Relaxed point defects in Er4Zr3O12 (P-1)

Each is one defect in a periodic cell, named by the atoms that it adds and removes. Nearby atoms may have rearranged, and its site needn't be the most stable one. Unless it was free, the lattice is the bulk crystal's, which may come from another functional.

Cr in place of one Zr atom (CrEr16O48Zr11, charge +2), loosely relaxed in r2SCAN:
76
Lattice="7.3194 -6.2343 0.0047 7.2576 1.2885 -6.2786 10.5214 4.9459 6.2742" pbc="T T T"
O 14.122 -3.309 -5.643
Er 11.708 -3.198 -5.464
O 10.121 -1.547 -5.17
O 7.521 0.261 -4.291
Zr 8.31 -1.605 -4.173
Zr 14.623 -1.579 -4.233
Er 11.403 -0.048 -3.831
O 12.532 -1.964 -3.721
O 11.376 -4.345 -3.629
O 10.321 1.882 -3.552
O 15.756 -0.605 -2.755
O 14.67 -3.011 -2.706
O 9.546 -0.658 -2.7
O 8.324 -3.07 -2.625
O 13.612 3.25 -2.636
Er 9.567 -4.866 -2.481
Er 8.426 1.317 -2.488
Er 14.671 1.343 -2.438
Zr 12.585 -3.325 -2.091
Zr 11.5 2.898 -2.05
O 5.985 0.934 -1.934
O 12.281 0.927 -1.93
O 18.577 0.919 -1.945
O 10.745 -3.469 -1.137
O 9.686 2.829 -1.112
O 15.946 2.854 -1.109
Er 15.442 -1.707 -0.867
Er 14.383 4.527 -0.88
O 13.171 -1.855 -0.753
Er 9.166 -1.706 -0.819
O 19.441 -1.825 -0.709
O 6.894 -1.946 -0.572
O 8.233 0.472 -0.399
O 14.53 0.506 -0.372
O 20.869 0.467 -0.353
O 1.698 0.536 -0.262
Zr 6.269 0.017 0.015
Zr 12.559 0.011 0.003
Zr 18.836 0.027 -0.003
O 23.419 -0.447 0.233
O 10.583 -0.487 0.388
O 16.877 -0.472 0.355
O 4.244 -0.445 0.351
O 18.19 1.987 0.595
O 5.664 1.847 0.744
O 11.965 1.875 0.75
Er 9.679 1.692 0.826
Er 15.938 1.718 0.84
Er 10.71 -4.523 0.89
O 9.174 -2.84 1.116
O 15.417 -2.817 1.109
O 14.402 3.504 1.14
O 6.537 -0.896 1.949
O 12.831 -0.916 1.939
O 19.093 -0.882 1.972
Zr 13.59 -2.892 2.073
Zr 12.557 3.376 2.098
Er 16.635 -1.38 2.377
Er 10.433 -1.336 2.447
Er 15.737 4.93 2.415
O 11.492 -3.235 2.664
O 9.349 0.623 2.747
O 15.64 0.601 2.741
O 10.451 3.017 2.666
O 16.702 3.003 2.71
O 14.788 -1.88 3.553
O 13.76 4.362 3.614
O 12.577 1.987 3.715
Er 13.708 0.067 3.836
Zr 10.477 1.592 4.205
Zr 16.771 1.677 4.213
O 17.471 -0.47 4.426
O 14.958 1.585 5.163
Er 13.372 3.264 5.466
O 10.95 3.448 5.475
Cr 17.777 -1.16 5.983

Cr in place of one Zr atom (CrEr16O48Zr11, charge -2, atomic moments summing to 3.5 μB), loosely relaxed in r2SCAN:
76
Lattice="7.3194 -6.2343 0.0047 7.2576 1.2885 -6.2786 10.5214 4.9459 6.2742" pbc="T T T"
O 13.978 -3.05 -5.635
Er 11.771 -3.297 -5.463
O 10.14 -1.522 -5.148
Zr 14.563 -1.667 -4.264
Zr 8.314 -1.594 -4.203
O 7.492 0.241 -4.116
Er 11.396 -0.067 -3.84
O 11.353 -4.334 -3.557
O 12.487 -1.948 -3.62
O 10.314 1.901 -3.559
O 14.655 -3.027 -2.671
O 9.599 -0.595 -2.67
O 15.787 -0.616 -2.712
O 13.616 3.214 -2.69
O 8.412 -2.939 -2.636
Er 8.431 1.311 -2.455
Er 14.711 1.33 -2.452
Er 9.402 -4.9 -2.428
Zr 12.523 -3.354 -2.069
Zr 11.523 2.902 -2.066
O 5.951 0.933 -1.893
O 12.283 0.92 -1.936
O 18.541 0.936 -1.934
O 10.72 -3.397 -1.108
O 15.939 2.817 -1.125
O 9.707 2.85 -1.107
Er 15.427 -1.713 -0.857
Er 9.148 -1.697 -0.845
Er 14.453 4.571 -0.82
O 13.165 -1.862 -0.718
O 19.484 -1.861 -0.731
O 6.893 -1.828 -0.726
O 1.938 0.487 -0.416
O 8.237 0.522 -0.367
O 14.521 0.486 -0.384
O 20.802 0.494 -0.385
Cr 7.32 -6.233 0.003
Zr 6.264 0.002 0.009
Zr 12.55 0.001 -0.001
Zr 18.836 0 -0.009
O 4.298 -0.492 0.383
O 10.58 -0.484 0.383
O 16.863 -0.521 0.365
O 23.163 -0.485 0.414
O 18.207 1.829 0.727
O 5.617 1.862 0.731
O 11.934 1.863 0.717
Er 10.648 -4.569 0.82
Er 15.951 1.699 0.844
Er 9.672 1.714 0.856
O 9.16 -2.816 1.124
O 15.393 -2.848 1.106
O 14.38 3.399 1.108
O 6.559 -0.934 1.933
O 12.817 -0.919 1.936
O 19.15 -0.932 1.892
Zr 13.578 -2.901 2.064
Zr 12.577 3.355 2.068
Er 15.698 4.903 2.427
Er 10.389 -1.329 2.451
Er 16.669 -1.308 2.454
O 16.688 2.941 2.636
O 11.485 -3.212 2.69
O 9.313 0.618 2.711
O 15.501 0.597 2.669
O 10.445 3.029 2.67
O 14.786 -1.899 3.557
O 12.613 1.95 3.618
O 13.746 4.336 3.555
Er 13.703 0.069 3.839
O 17.608 -0.239 4.114
Zr 16.787 1.596 4.202
Zr 10.537 1.669 4.263
O 14.96 1.523 5.147
Er 13.329 3.298 5.462
O 11.122 3.052 5.633

Cr in place of one Zr atom (CrEr16O48Zr11, charge +1, atomic moments summing to 0.9 μB), relaxed in r2SCAN:
76
Lattice="7.3194 -6.2343 0.0047 7.2576 1.2885 -6.2786 10.5214 4.9459 6.2742" pbc="T T T"
Er 11.704 -3.19 -5.394
O 14.042 -2.909 -5.374
O 10.113 -1.539 -5.155
Zr 8.263 -1.6 -4.256
O 7.534 0.408 -4.333
Cr 14.666 -1.661 -4.185
Er 11.333 -0.103 -3.796
O 10.307 1.882 -3.553
O 11.325 -4.331 -3.544
O 12.43 -1.941 -3.529
O 14.694 -2.911 -2.835
O 8.37 -3.017 -2.735
O 9.458 -0.598 -2.704
O 15.769 -0.636 -2.722
O 13.606 3.213 -2.682
Er 8.432 1.369 -2.462
Er 9.46 -4.89 -2.444
Er 14.694 1.306 -2.441
Zr 11.52 2.892 -2.075
Zr 12.506 -3.282 -2.049
O 12.306 0.899 -1.98
O 18.538 0.902 -1.951
O 6.02 0.985 -1.951
O 10.701 -3.379 -1.07
O 9.672 2.825 -1.132
O 15.926 2.818 -1.139
O 6.858 -1.767 -0.942
Er 9.103 -1.698 -0.854
Er 14.383 4.549 -0.852
Er 15.455 -1.687 -0.841
O 19.443 -1.849 -0.736
O 13.219 -1.921 -0.647
O 1.999 0.495 -0.371
O 8.241 0.498 -0.36
O 14.509 0.485 -0.399
O 20.791 0.52 -0.35
Zr 6.272 0.006 -0.127
Zr 7.349 -6.209 0.026
Zr 12.543 -0.022 0.017
Zr 18.829 0.004 0.003
O 10.574 -0.563 0.37
O 4.347 -0.516 0.437
O 16.854 -0.494 0.389
O 23.147 -0.411 0.381
O 18.181 1.899 0.623
O 11.927 1.843 0.711
Er 15.926 1.702 0.815
O 5.681 1.797 0.755
Er 10.751 -4.589 0.868
Er 9.664 1.707 0.856
O 15.439 -2.83 1.134
O 14.357 3.439 1.107
O 8.965 -2.855 1.215
O 6.735 -1.348 1.817
O 12.834 -0.909 1.94
Zr 13.602 -2.891 2.047
O 19.089 -0.929 1.953
Zr 12.547 3.334 2.081
Er 15.615 4.92 2.412
Er 10.377 -1.351 2.466
Er 16.673 -1.348 2.455
O 11.479 -3.24 2.637
O 16.703 3.021 2.566
O 9.317 0.6 2.724
O 15.577 0.609 2.693
O 10.45 2.998 2.685
O 14.783 -1.895 3.561
O 12.618 1.945 3.65
O 13.76 4.337 3.568
Er 13.71 0.053 3.849
Zr 16.768 1.629 4.132
Zr 10.517 1.594 4.241
O 17.544 -0.325 4.4
O 14.997 1.542 5.167
Er 13.409 3.248 5.439
O 11.123 3.131 5.589

Cr in place of one Zr atom (CrEr32O96Zr23, atomic moments summing to 1.8 μB), relaxed in r2SCAN:
152
Lattice="1.966 2.5769 -12.5574 3.0726 -11.1803 -6.2693 -11.5662 1.2884 -6.2788" pbc="T T T"
O -3.464 -6.714 -22.365
O -6.449 -5.376 -21.498
Er -5.365 -7.258 -21.299
Zr -2.271 -5.721 -20.865
O -1.5 -7.7 -20.757
O -4.109 -5.769 -19.947
Er -5.677 -4.071 -19.683
O -7.946 -4.216 -19.576
O -1.645 -4.237 -19.525
O -9.084 2.144 -19.537
O -5.544 -8.108 -19.214
O 0.769 -8.131 -19.193
O -6.589 -1.866 -19.211
Zr -2.28 -2.371 -18.83
Cr -9.598 3.86 -18.829
O -4.25 -2.874 -18.458
O -1.871 -6.74 -18.14
Er -4.13 -6.908 -17.983
Er 2.234 -6.937 -18.02
Er -5.17 -0.664 -17.992
O -5.696 -5.2 -17.714
O 0.594 -5.224 -17.71
O -6.746 1.034 -17.717
O -9.323 2.971 -16.967
O -8.269 -3.282 -16.902
O -1.997 -3.292 -16.894
Zr -7.518 -5.262 -16.762
Zr -1.234 -5.274 -16.779
Zr -8.583 0.997 -16.795
Er -4.434 -3.716 -16.39
Er 1.849 -3.722 -16.384
Er -5.483 2.522 -16.389
O -3.344 -5.603 -16.164
O 2.965 -5.616 -16.223
O -4.387 0.643 -16.167
O -4.482 -7.999 -16.108
O 1.837 -8.006 -16.145
O -5.502 -1.761 -16.117
O 0.781 -1.757 -16.099
O -6.314 -4.272 -15.267
O -0.037 -4.276 -15.27
O -7.382 1.968 -15.283
O -7.434 -6.67 -15.215
O -1.169 -6.678 -15.226
O -8.489 -0.436 -15.243
O -2.202 -0.429 -15.241
Er -0.049 -8.55 -15.002
Er -7.382 -2.31 -15.003
Er -1.114 -2.321 -15.005
Er -6.398 -8.571 -14.946
Zr -3.276 -7.012 -14.617
Zr 3.023 -7.003 -14.636
Zr -4.297 -0.761 -14.617
Zr 1.95 -0.746 -14.587
O -2.509 -8.981 -14.488
O 3.78 -8.979 -14.496
O -3.547 -2.741 -14.49
O 2.723 -2.743 -14.494
O -5.105 -7.107 -13.659
O 1.197 -7.066 -13.687
O -6.131 -0.82 -13.674
O 0.12 -0.829 -13.676
Er -6.644 -5.366 -13.392
Er -0.386 -5.367 -13.4
Er -7.703 0.876 -13.404
Er -1.393 0.886 -13.424
O -2.649 -5.528 -13.264
O -9.958 0.704 -13.255
O -3.669 0.711 -13.267
O -8.892 -5.579 -13.182
O -0.258 -9.383 -12.926
O -7.568 -3.163 -12.936
O -1.296 -3.163 -12.933
O -6.68 -9.407 -12.828
Zr -2.229 -9.885 -12.552
Zr -3.264 -3.66 -12.551
Zr 3.003 -3.651 -12.567
Zr -4.298 2.568 -12.551
Zr -9.53 -3.669 -12.536
O 0.153 2.087 -12.269
O -5.232 -4.157 -12.17
O 1.04 -4.157 -12.168
O -6.27 2.066 -12.177
O 2.365 -1.742 -11.919
O -2.859 -8.03 -11.834
O 3.431 -8.022 -11.849
O -3.88 -1.792 -11.839
Er -5.134 -8.204 -11.677
Er 1.175 -8.193 -11.7
Er -6.143 -1.952 -11.703
Er 0.117 -1.953 -11.712
O -6.647 -6.49 -11.426
O -0.397 -6.498 -11.429
O -7.725 -0.251 -11.415
O -1.424 -0.213 -11.443
O -9.25 -4.577 -10.609
O -2.98 -4.578 -10.612
O -10.307 1.66 -10.608
O -4.019 1.663 -10.615
Zr -8.477 -6.574 -10.516
Zr -2.23 -6.557 -10.484
Zr -9.55 -0.315 -10.466
Zr -3.253 -0.307 -10.487
Er -0.135 1.252 -10.154
Er -5.413 -4.998 -10.098
Er 0.854 -5.009 -10.1
Er -6.48 1.233 -10.102
O -4.325 -6.889 -9.861
O 1.962 -6.883 -9.862
O -5.36 -0.64 -9.877
O 0.908 -0.646 -9.889
O 0.852 -9.285 -9.822
O -6.49 -3.043 -9.833
O -0.212 -3.046 -9.836
O -7.308 -5.562 -9.004
O -1.025 -5.558 -8.986
O -8.365 0.689 -8.957
O -2.047 0.681 -8.995
O -2.14 -7.961 -8.935
O -9.492 -1.702 -8.878
O -3.184 -1.716 -8.94
Er -1.044 -9.841 -8.714
Er -8.376 -3.597 -8.719
Er -2.093 -3.602 -8.712
Zr 2.056 -8.315 -8.311
Zr 0.992 -2.056 -8.342
Zr -5.293 -2.044 -8.325
O -4.53 -4.027 -8.208
O 1.741 -4.037 -8.2
O 2.799 -10.283 -8.141
O 0.22 -8.353 -7.386
O -7.121 -2.094 -7.393
O -0.83 -2.118 -7.389
Er -1.356 -6.655 -7.111
Er -8.759 -0.383 -7.083
Er -2.398 -0.41 -7.12
O -4.657 -0.577 -6.963
O -2.277 -4.444 -6.644
Zr 0.983 1.287 -6.277
O 0.062 -5.454 -5.893
O -7.296 0.813 -5.91
O -0.984 0.791 -5.889
O 2.558 -9.467 -5.557
O -4.882 -3.082 -5.577
O 1.42 -3.105 -5.524
Er -0.85 -3.247 -5.42
O -2.419 -1.549 -5.156
O -5.026 0.382 -4.346
Zr -4.255 -1.597 -4.237
Er -1.161 -0.058 -3.803
O -0.078 -1.942 -3.602
O -3.062 -0.604 -2.737

Cr in place of one Zr atom (CrEr32O96Zr23, charge -1, atomic moments summing to 2.7 μB), relaxed in r2SCAN:
152
Lattice="1.966 2.5769 -12.5574 3.0726 -11.1803 -6.2693 -11.5662 1.2884 -6.2788" pbc="T T T"
O -3.476 -6.709 -22.379
O -6.455 -5.377 -21.506
Er -5.374 -7.264 -21.307
Zr -2.28 -5.714 -20.882
O -1.517 -7.695 -20.763
O -4.109 -5.767 -19.951
Er -5.677 -4.071 -19.689
O -7.936 -4.23 -19.549
O -1.649 -4.235 -19.532
O -9.028 2.045 -19.521
O -5.544 -8.104 -19.217
O 0.742 -8.103 -19.206
O -6.589 -1.869 -19.205
O -4.249 -2.875 -18.458
O -1.871 -6.738 -18.128
Er 2.233 -6.952 -18.011
Er -4.129 -6.905 -17.983
Er -5.171 -0.658 -17.992
O -5.694 -5.201 -17.71
O 0.586 -5.198 -17.705
O -6.738 1.031 -17.719
O -8.269 -3.283 -16.894
O -1.995 -3.287 -16.894
O -9.333 2.959 -16.941
Zr -7.52 -5.264 -16.759
Zr -1.231 -5.267 -16.772
Zr -8.585 1.01 -16.816
Er -4.435 -3.712 -16.389
Er 1.846 -3.709 -16.384
Er -5.486 2.521 -16.39
O -3.343 -5.595 -16.157
O 2.942 -5.6 -16.182
O -4.383 0.647 -16.161
O -4.47 -7.995 -16.109
O 1.823 -7.995 -16.12
O -5.496 -1.756 -16.115
O 0.777 -1.758 -16.106
O -6.314 -4.262 -15.267
O -0.037 -4.271 -15.261
O -7.377 1.97 -15.289
O -7.43 -6.665 -15.212
O -1.166 -6.675 -15.22
O -8.489 -0.427 -15.243
O -2.202 -0.433 -15.239
Er -0.05 -8.549 -14.996
Er -7.383 -2.301 -15.007
Er -1.098 -2.31 -14.999
Er -6.398 -8.577 -14.943
Zr -3.275 -7.01 -14.614
Zr 3.018 -6.997 -14.625
Zr -4.289 -0.758 -14.612
Zr 1.976 -0.727 -14.568
O -2.51 -8.983 -14.485
O 3.778 -8.974 -14.49
O -3.545 -2.741 -14.489
O 2.729 -2.738 -14.483
O -5.099 -7.077 -13.666
O 1.194 -7.061 -13.67
O -6.127 -0.812 -13.679
O 0.125 -0.833 -13.674
Er -6.647 -5.36 -13.397
Er -0.385 -5.367 -13.395
Er -7.705 0.879 -13.415
Er -1.372 0.905 -13.393
O -2.645 -5.526 -13.258
O -9.959 0.711 -13.262
O -3.66 0.715 -13.261
O -8.895 -5.535 -13.227
O -6.587 -9.424 -12.898
O -0.254 -9.383 -12.921
O -1.295 -3.164 -12.928
O -7.57 -3.144 -12.937
Zr -3.264 -3.657 -12.552
Zr 3.004 -3.655 -12.561
Zr -4.3 2.574 -12.556
Cr 1.967 2.576 -12.553
Zr -2.228 -9.888 -12.548
Zr -9.533 -3.66 -12.542
O -5.234 -4.15 -12.177
O 1.041 -4.17 -12.167
O -6.274 2.069 -12.184
O 0.059 2.108 -12.205
O 2.366 -1.782 -11.875
O -2.868 -8.029 -11.842
O 3.431 -8.026 -11.842
O -3.884 -1.788 -11.847
Er -5.156 -8.219 -11.711
Er 1.176 -8.193 -11.69
Er 0.119 -1.955 -11.708
Er -6.144 -1.947 -11.709
O -6.653 -6.481 -11.43
O -0.402 -6.501 -11.425
O -7.723 -0.253 -11.434
O -1.43 -0.238 -11.438
O -9.257 -4.576 -10.62
O -2.983 -4.573 -10.615
O -10.307 1.66 -10.614
O -4.019 1.669 -10.618
Zr -8.503 -6.588 -10.536
Zr -2.24 -6.557 -10.492
Zr -9.547 -0.317 -10.478
Zr -3.254 -0.304 -10.49
Er -0.133 1.263 -10.16
Er -5.43 -5.005 -10.105
Er 0.854 -5.013 -10.098
Er -6.48 1.235 -10.108
O -4.326 -6.881 -9.864
O 1.961 -6.887 -9.863
O -5.362 -0.639 -9.884
O 0.902 -0.648 -9.893
O 0.847 -9.283 -9.816
O -0.214 -3.052 -9.838
O -6.491 -3.043 -9.843
O -7.305 -5.556 -8.998
O -1.032 -5.558 -8.988
O -8.352 0.682 -8.984
O -2.058 0.681 -8.995
O -2.145 -7.961 -8.943
O -9.471 -1.713 -8.921
O -3.185 -1.719 -8.948
Er -1.042 -9.835 -8.714
Er -8.374 -3.605 -8.72
Er -2.093 -3.602 -8.715
Zr 2.057 -8.323 -8.291
Zr -5.297 -2.047 -8.333
Zr 0.992 -2.05 -8.347
O 2.806 -10.27 -8.164
O -4.534 -4.027 -8.21
O 1.74 -4.031 -8.209
O 0.211 -8.345 -7.385
O -7.114 -2.116 -7.399
O -0.834 -2.113 -7.394
Er -1.357 -6.656 -7.112
Er -8.76 -0.363 -7.093
Er -2.399 -0.41 -7.121
O -4.657 -0.576 -6.976
O -2.279 -4.439 -6.646
Zr -4.247 -4.945 -6.273
Zr 0.983 1.289 -6.278
O 0.061 -5.446 -5.899
O -7.269 0.788 -5.897
O -0.985 0.79 -5.887
O 2.502 -9.364 -5.576
O -4.879 -3.08 -5.571
O 1.408 -3.086 -5.553
Er -0.852 -3.243 -5.415
O -2.419 -1.547 -5.153
O -5.01 0.38 -4.341
Zr -4.247 -1.6 -4.221
Er -1.154 -0.05 -3.796
O -0.074 -1.937 -3.596
O -3.051 -0.605 -2.724

Cr in place of one Zr atom (CrEr16O48Zr11, charge +2), loosely relaxed in HSE06:
76
Lattice="7.3194 -6.2343 0.0047 7.2576 1.2885 -6.2786 10.5214 4.9459 6.2742" pbc="T T T"
O 14.131 -3.335 -5.652
Er 11.707 -3.199 -5.471
O 10.119 -1.541 -5.168
O 7.519 0.235 -4.261
Zr 8.311 -1.609 -4.165
Zr 14.627 -1.588 -4.226
Er 11.405 -0.047 -3.829
O 12.539 -1.968 -3.734
O 11.387 -4.344 -3.632
O 10.328 1.884 -3.549
O 15.75 -0.609 -2.76
O 14.669 -3.012 -2.702
O 9.55 -0.663 -2.698
O 8.316 -3.075 -2.617
O 13.61 3.25 -2.631
Er 9.576 -4.862 -2.489
Er 8.429 1.31 -2.488
Er 14.67 1.339 -2.439
Zr 12.588 -3.321 -2.101
Zr 11.5 2.903 -2.058
O 5.98 0.944 -1.924
O 12.279 0.939 -1.922
O 18.57 0.93 -1.941
O 10.752 -3.476 -1.143
O 9.694 2.824 -1.113
O 15.953 2.846 -1.113
Er 15.437 -1.708 -0.868
Er 14.379 4.527 -0.879
O 13.164 -1.846 -0.771
Er 9.161 -1.702 -0.817
O 19.437 -1.819 -0.725
O 6.884 -1.926 -0.597
O 8.23 0.471 -0.394
O 14.528 0.502 -0.374
O 20.864 0.464 -0.356
O 8.987 -5.699 -0.25
Zr 6.269 0.023 0.019
Zr 12.561 0.012 0.004
Zr 18.835 0.024 -0.005
O 23.449 -0.438 0.221
O 10.587 -0.483 0.389
O 16.879 -0.475 0.352
O 4.246 -0.438 0.355
O 18.195 1.969 0.619
Er 9.687 1.689 0.822
Er 15.946 1.713 0.838
O 5.666 1.842 0.76
O 11.977 1.865 0.773
Er 10.711 -4.523 0.889
O 9.169 -2.831 1.118
O 15.411 -2.811 1.109
O 14.398 3.513 1.144
O 6.543 -0.908 1.944
O 12.836 -0.923 1.933
O 19.098 -0.891 1.966
Zr 13.589 -2.895 2.08
Zr 12.558 3.375 2.111
Er 16.628 -1.384 2.367
Er 10.432 -1.335 2.446
Er 15.745 4.932 2.416
O 11.493 -3.236 2.657
O 9.354 0.623 2.749
O 15.649 0.599 2.745
O 10.451 3.016 2.662
O 16.699 2.999 2.706
O 14.78 -1.883 3.549
O 13.755 4.363 3.618
O 12.569 1.994 3.733
Er 13.71 0.066 3.836
Zr 10.472 1.595 4.193
Zr 16.767 1.691 4.206
O 17.463 -0.473 4.437
O 14.96 1.583 5.161
Er 13.373 3.27 5.473
O 10.936 3.484 5.482
Cr 17.769 -1.148 5.954

Cr in place of one Zr atom (CrEr16O48Zr11, charge +1, atomic moments summing to 0.9 μB), loosely relaxed in HSE06:
76
Lattice="7.3194 -6.2343 0.0047 7.2576 1.2885 -6.2786 10.5214 4.9459 6.2742" pbc="T T T"
Er 11.713 -3.179 -5.461
O 10.104 -1.517 -5.145
Zr 14.572 -1.633 -4.286
O 7.502 0.211 -4.191
Zr 8.3 -1.626 -4.119
Er 11.389 -0.039 -3.838
O 12.496 -1.953 -3.682
O 11.393 -4.359 -3.622
O 10.328 1.894 -3.53
O 15.744 -0.611 -2.763
O 14.653 -3.024 -2.739
O 9.562 -0.649 -2.671
O 8.338 -3.067 -2.569
O 13.618 3.241 -2.636
Er 9.552 -4.872 -2.486
Er 8.427 1.312 -2.468
Er 14.688 1.326 -2.446
Zr 12.562 -3.319 -2.092
Zr 11.515 2.902 -2.044
O 12.29 0.935 -1.928
O 18.569 0.947 -1.927
O 5.975 0.965 -1.904
O 10.743 -3.491 -1.125
O 9.702 2.841 -1.11
O 15.967 2.827 -1.109
Er 15.441 -1.697 -0.881
Er 14.396 4.518 -0.882
O 13.168 -1.848 -0.768
Er 9.152 -1.682 -0.806
O 6.876 -1.807 -0.704
O 19.459 -1.827 -0.723
O 20.883 0.445 -0.368
O 8.224 0.505 -0.37
O 14.535 0.492 -0.37
O 8.936 -5.682 -0.152
Zr 6.253 0.039 0.016
Zr 12.569 0.01 -0.001
Zr 18.852 0.026 -0.008
O 16.894 -0.484 0.344
O 4.218 -0.413 0.346
O 23.51 -0.443 0.265
O 10.595 -0.471 0.4
O 6.684 -4.326 0.456
O 11.994 1.872 0.718
O 18.216 1.917 0.691
Er 9.694 1.697 0.824
O 5.654 1.863 0.775
Er 10.71 -4.507 0.911
Er 15.969 1.7 0.866
O 9.159 -2.816 1.118
O 15.402 -2.805 1.103
O 14.417 3.517 1.14
O 6.521 -0.932 1.917
O 12.846 -0.926 1.928
O 19.122 -0.897 1.945
Zr 13.598 -2.89 2.083
Zr 12.572 3.366 2.078
Er 16.65 -1.378 2.375
Er 10.402 -1.33 2.461
Er 15.755 4.894 2.467
O 10.465 3.004 2.594
O 11.494 -3.223 2.682
O 9.337 0.63 2.734
O 16.7 2.948 2.737
O 15.655 0.577 2.759
O 14.796 -1.899 3.55
O 12.594 1.961 3.643
O 13.729 4.355 3.623
Er 13.723 0.059 3.827
Zr 10.492 1.641 4.177
Zr 16.782 1.62 4.304
O 17.53 -0.501 4.376
O 14.916 1.58 5.144
O 11.021 3.349 5.385
Er 13.334 3.235 5.462
Cr 17.791 -1.204 5.957

Cr in place of one Zr atom (CrEr16O48Zr11, atomic moments summing to 1.8 μB), loosely relaxed in HSE06:
76
Lattice="7.3194 -6.2343 0.0047 7.2576 1.2885 -6.2786 10.5214 4.9459 6.2742" pbc="T T T"
Cr 7.261 1.281 -6.251
Er 11.77 -3.285 -5.458
O 14.071 -3.252 -5.519
O 10.11 -1.535 -5.157
O 7.543 0.388 -4.415
Zr 8.289 -1.589 -4.225
Zr 14.594 -1.642 -4.225
Er 11.378 -0.066 -3.842
O 12.497 -1.961 -3.665
O 11.363 -4.347 -3.576
O 10.324 1.892 -3.545
O 8.367 -3.003 -2.669
O 9.479 -0.606 -2.722
O 15.758 -0.62 -2.727
O 13.605 3.232 -2.652
O 14.641 -3.004 -2.644
Er 8.422 1.349 -2.464
Er 9.416 -4.904 -2.395
Er 14.689 1.333 -2.44
Zr 12.539 -3.351 -2.085
Zr 11.508 2.902 -2.062
O 5.995 0.921 -1.938
O 12.266 0.926 -1.923
O 18.545 0.937 -1.918
O 10.719 -3.451 -1.12
O 9.689 2.829 -1.113
O 15.94 2.829 -1.104
Er 9.149 -1.699 -0.839
Er 15.42 -1.698 -0.83
Er 14.412 4.551 -0.845
O 6.901 -1.901 -0.655
O 13.142 -1.856 -0.73
O 19.442 -1.834 -0.73
O 8.226 0.497 -0.382
O 14.515 0.493 -0.369
O 20.818 0.479 -0.352
O 1.804 0.488 -0.281
Zr 6.268 -0.003 0.014
Zr 12.546 0.002 0.012
Zr 18.826 0.005 0.006
O 23.284 -0.482 0.314
O 4.276 -0.474 0.369
O 10.576 -0.488 0.386
O 16.866 -0.49 0.402
O 5.652 1.838 0.744
O 18.192 1.904 0.666
O 11.946 1.86 0.757
Er 10.681 -4.545 0.865
Er 9.67 1.705 0.852
Er 15.943 1.705 0.855
O 9.151 -2.821 1.123
O 15.405 -2.823 1.133
O 14.368 3.455 1.141
O 6.547 -0.935 1.935
O 12.829 -0.919 1.943
O 19.1 -0.918 1.954
Zr 13.586 -2.897 2.078
Zr 12.55 3.355 2.108
Er 15.663 4.91 2.418
Er 10.399 -1.33 2.457
Er 16.674 -1.337 2.489
O 11.488 -3.227 2.668
O 9.336 0.625 2.749
O 15.604 0.617 2.735
O 10.45 3.011 2.674
O 16.73 3.016 2.674
O 14.77 -1.885 3.564
O 13.725 4.354 3.599
O 12.593 1.966 3.69
Er 13.713 0.071 3.86
Zr 10.499 1.641 4.249
Zr 16.806 1.594 4.231
O 17.556 -0.361 4.414
O 14.986 1.54 5.178
Er 13.33 3.28 5.479
O 11.027 3.246 5.565

Cr in place of one Zr atom (CrEr16O48Zr11, charge -1, atomic moments summing to 2.7 μB), relaxed in HSE06:
76
Lattice="7.3194 -6.2343 0.0047 7.2576 1.2885 -6.2786 10.5214 4.9459 6.2742" pbc="T T T"
Cr 7.258 1.287 -6.257
O 14.02 -3.159 -5.513
Er 11.772 -3.299 -5.449
O 10.108 -1.52 -5.153
O 7.537 0.362 -4.372
Zr 14.575 -1.653 -4.237
Zr 8.288 -1.582 -4.224
Er 11.375 -0.064 -3.842
O 12.481 -1.944 -3.626
O 11.361 -4.338 -3.549
O 10.319 1.898 -3.546
O 8.374 -2.992 -2.657
O 9.493 -0.601 -2.71
O 15.768 -0.616 -2.71
O 13.604 3.224 -2.665
O 14.64 -3.004 -2.64
Er 8.414 1.341 -2.47
Er 9.415 -4.91 -2.387
Er 14.702 1.333 -2.441
Zr 12.536 -3.349 -2.074
Zr 11.512 2.905 -2.063
O 5.993 0.926 -1.928
O 12.265 0.925 -1.922
O 18.54 0.937 -1.914
O 10.723 -3.421 -1.109
O 9.693 2.835 -1.113
O 15.938 2.816 -1.11
Er 9.147 -1.698 -0.84
Er 15.42 -1.7 -0.832
Er 14.429 4.563 -0.825
O 6.902 -1.873 -0.679
O 13.15 -1.854 -0.718
O 19.45 -1.841 -0.725
O 8.232 0.507 -0.38
O 14.513 0.491 -0.368
O 20.793 0.492 -0.361
O 1.9 0.476 -0.344
Zr 6.271 0 0.015
Zr 12.546 0.003 0.011
Zr 18.823 0.003 0.005
O 4.3 -0.488 0.38
O 10.579 -0.486 0.386
O 16.861 -0.502 0.4
O 23.192 -0.473 0.367
O 5.643 1.846 0.741
O 11.939 1.858 0.743
O 18.19 1.876 0.697
Er 10.664 -4.557 0.844
Er 9.67 1.706 0.854
Er 15.944 1.702 0.857
O 9.153 -2.81 1.13
O 15.4 -2.83 1.133
O 14.366 3.425 1.129
O 6.553 -0.932 1.933
O 12.827 -0.92 1.943
O 19.101 -0.923 1.946
Zr 13.581 -2.899 2.08
Zr 12.555 3.353 2.095
Er 15.669 4.916 2.408
Er 10.389 -1.329 2.46
Er 16.679 -1.333 2.491
O 11.489 -3.218 2.681
O 9.325 0.621 2.732
O 15.594 0.609 2.726
O 10.451 3.011 2.667
O 16.72 3.002 2.668
O 14.773 -1.891 3.565
O 12.611 1.951 3.649
O 13.731 4.345 3.57
Er 13.717 0.069 3.862
Zr 16.805 1.59 4.234
Zr 10.519 1.657 4.261
O 17.561 -0.345 4.381
O 14.988 1.524 5.172
Er 13.324 3.302 5.47
O 11.076 3.155 5.55
